Relaxed crystal structures

CsAuS2 (P2/c), relaxed in r2SCAN:
{"group": "P2/c", "cell": {"a": 5.196, "b": 5.354, "c": 10.922, "beta": 118.21}, "sites": [["Cs", "2f", 0.5, 0.5571, 0.25], ["Au", "2a", 0, 0, 0], ["S", "4g", 0.185, 0.0785, 0.3503]]}

CsAuO2 (Im-3m), relaxed in r2SCAN:
{"group": "Im-3m", "cell": {"a": 9.953}, "sites": [["Cs", "12d", 0.25, 0, 0.5], ["Au", "12e", 0.2138, 0, 0], ["O", "24h", 0, 0.2039, 0.2039]]}

FrAuO2 (Cmcm), relaxed in r2SCAN:
{"group": "Cmcm", "cell": {"a": 5.398, "b": 12.697, "c": 6.06}, "sites": [["Fr", "4c", 0, 0.6898, 0.25], ["Au", "4c", 0, -0.002, 0.25], ["O", "8f", 0, 0.104, 0.0039]]}

CsAuO2 (Pmmm), relaxed in r2SCAN:
{"group": "Pmmm", "cell": {"a": 3.174, "b": 4.088, "c": 6.093}, "sites": [["Cs", "1g", 0, 0.5, 0.5], ["Au", "1a", 0, 0, 0], ["O", "2s", 0.5, 0, 0.2093]]}

CsAuO2 (Immm), relaxed in r2SCAN:
{"group": "Immm", "cell": {"a": 5.158, "b": 12.671, "c": 6.049}, "sites": [["Cs", "4h", 0, 0.3048, 0.5], ["Au", "2a", 0, 0, 0], ["Au", "2c", 0.5, 0.5, 0], ["O", "8l", 0, 0.1044, 0.2487]]}

CsAuO2 (I41/amd), relaxed in r2SCAN:
{"group": "I4_1/amd", "origin": 2, "cell": {"a": 5.942, "c": 24.284}, "sites": [["Cs", "8e", 0, 0.25, 0.5912], ["Au", "8e", 0, 0.25, 0.0003], ["O", "16h", 0, -0.001, 0.0552]]}

CsAuO2 (I-42d), relaxed in r2SCAN:
{"group": "I-42d", "cell": {"a": 5.901, "c": 24.368}, "sites": [["Cs", "8c", 0, 0, 0.2831], ["Au", "8c", 0, 0, 0.1253], ["O", "16e", 0.0488, 0.2508, 0.1794]]}
